Relaxed surfaces of BaSi4O9 (P-6c2)

Miller indices refer to the conventional cell with roughly a = 6.6 Å, c = 9.5 Å. A slab's termination, or an adsorbate's site, needn't be the most stable one. Unless it was free, the lattice is the bulk crystal's, which may come from another functional.

A (11-22) slab (12 Ba, 108 O and 48 Si atoms), relaxed in r2SCAN with the first 64 atoms held:
168
Lattice="11.2765 0 0 0 11.4152 0 0 0 33.667" pbc="T T F"
Si 5.823 6.145 13.828
O 3.37 0.413 13.862
O 8.116 10.114 13.981
O 10.655 10.091 14.013
O 2.478 7.423 14.339
O 5.017 7.445 14.306
O 9.009 5.708 14.457
Si 0.185 11.392 14.491
O 3.782 3.977 14.599
O 3.782 9.5 14.864
O 6.458 5.281 15.071
Si 3.076 10.9 15.199
O 1.448 10.782 15.369
O 8.116 0.902 15.51
O 10.655 0.879 15.543
Ba 5.638 2.132 15.497
Si 9.397 2.132 15.497
O 8.116 3.363 15.483
O 10.655 3.386 15.45
Si 8.015 4.962 15.531
Ba 0 7.84 15.497
Si 3.759 7.84 15.497
Si 8.015 10.717 15.462
O 1.448 4.898 15.624
Si 3.076 4.78 15.794
O 6.458 10.399 15.922
O 3.782 6.18 16.129
O 3.782 0.288 16.394
Si 0.185 4.288 16.502
O 9.009 9.972 16.536
O 5.017 8.235 16.687
O 2.478 8.257 16.655
O 8.116 5.566 17.012
O 10.655 5.589 16.98
O 3.37 3.851 17.131
Si 5.823 9.535 17.165
O 9.42 2.12 17.273
O 9.42 7.644 17.538
O 0.82 3.425 17.745
Si 8.714 9.044 17.873
O 7.086 8.926 18.043
O 5.017 1.529 18.124
Si 2.377 8.861 18.136
Ba 0 0.276 18.17
Si 3.759 0.276 18.17
O 2.478 1.507 18.157
Si 2.377 3.106 18.205
Ba 5.638 5.983 18.17
Si 9.397 5.983 18.17
O 5.017 10.437 18.217
O 2.478 10.46 18.184
O 7.086 3.041 18.298
Si 8.714 2.923 18.468
O 0.82 8.542 18.596
O 9.42 4.323 18.803
O 9.42 9.847 19.068
Si 5.823 2.432 19.176
O 3.37 8.115 19.21
O 8.116 6.401 19.328
O 10.655 6.378 19.361
O 2.478 3.71 19.686
O 5.017 3.732 19.654
O 9.009 1.995 19.805
Si 0.185 7.679 19.839
O 10.836 2.738 8.363
O 1.986 4.033 8.805
O 7.997 1.851 8.857
O 9.033 9.453 8.922
Ba 9.983 0.396 9.044
Si 0.375 3.707 9.25
O 3.248 1.63 9.481
O 4.155 7.634 9.458
O 8.314 4.484 9.787
O 8.219 6.907 9.785
O 10.818 5.008 9.886
Si 8.014 2.891 10.008
Si 2.603 3.085 10.007
Ba 5.6 5.674 9.984
Si 8.928 8.412 10.064
O 1.587 8.577 10.102
O 3.699 10.182 10.112
Si 9.348 5.718 10.245
O 10.383 7.484 10.304
Si 3.221 8.575 10.288
Si 3.62 0.356 10.456
O 1.052 2.902 10.626
O 6.498 2.991 10.724
O 3.69 3.831 10.958
Si 0.348 8.227 11.097
O 5.071 0.684 11.151
O 9.031 2.386 11.242
O 2.422 0.453 11.524
O 8.373 9.014 11.511
O 10.887 9.522 11.659
Si 5.864 1.97 11.802
O 9.287 5.721 11.919
O 3.388 8.035 11.899
O 9.316 11.344 12.13
O 0.909 7.215 12.26
Si 8.722 1.366 12.499
O 7.072 1.257 12.655
O 5.087 5.226 12.719
O 2.612 5.363 12.684
Si 9.501 9.715 12.735
Ba 11.274 3.932 12.849
Si 3.758 4.021 12.799
Si 2.454 6.979 12.792
Ba 5.8 9.584 12.824
Si 2.309 1.227 12.921
O 4.962 2.726 12.879
O 2.465 2.817 12.911
O 7.098 6.826 13.001
Si 8.724 6.656 13.135
O 0.779 0.971 13.366
O 9.543 8.005 13.409
O 9.413 2.124 13.732
O 3.775 0.284 19.935
O 6.417 1.437 20.301
O 3.905 5.819 20.258
Si 3.086 7.167 20.532
Si 7.948 1.181 20.746
O 1.46 6.997 20.666
Ba 0.162 4.239 20.843
Ba 5.636 9.892 20.818
O 8.103 11.007 20.756
O 10.6 11.097 20.788
Si 3.863 4.109 20.932
Si 8.092 6.844 20.875
O 10.725 8.597 20.948
Si 9.396 9.802 20.868
O 1.434 1.151 21.012
O 8.25 8.461 20.983
Si 3.084 1.042 21.168
O 6.547 6.608 21.407
O 3.678 2.479 21.537
O 3.649 8.103 21.748
O 9.026 5.788 21.768
Si 0.226 0.438 21.865
O 5.249 4.302 22.008
O 8.06 1.955 22.143
O 2.735 4.809 22.156
O 3.393 0.022 22.425
O 10.709 1.724 22.516
Si 5.986 5.596 22.57
O 9.328 9.992 22.709
O 0.86 10.832 22.943
O 6.69 10.922 23.041
Si 9.258 2.052 23.211
Si 8.86 5.248 23.379
O 4.745 6.339 23.363
Si 3.71 8.106 23.422
O 9.338 3.641 23.555
O 7.225 5.246 23.565
Si 3.29 5.411 23.603
Ba 11.239 8.149 23.683
Si 8.241 10.738 23.66
Si 2.376 10.932 23.659
O 5.18 8.816 23.781
O 2.581 6.916 23.882
O 2.675 9.339 23.88
O 8.886 0.779 24.186
O 9.793 6.189 24.209
Si 6.014 10.116 24.417
Ba 4.344 2.012 24.623
O 3.395 4.371 24.745
O 2.359 0.557 24.81
O 7.624 9.79 24.862
O 5.198 11.085 25.304
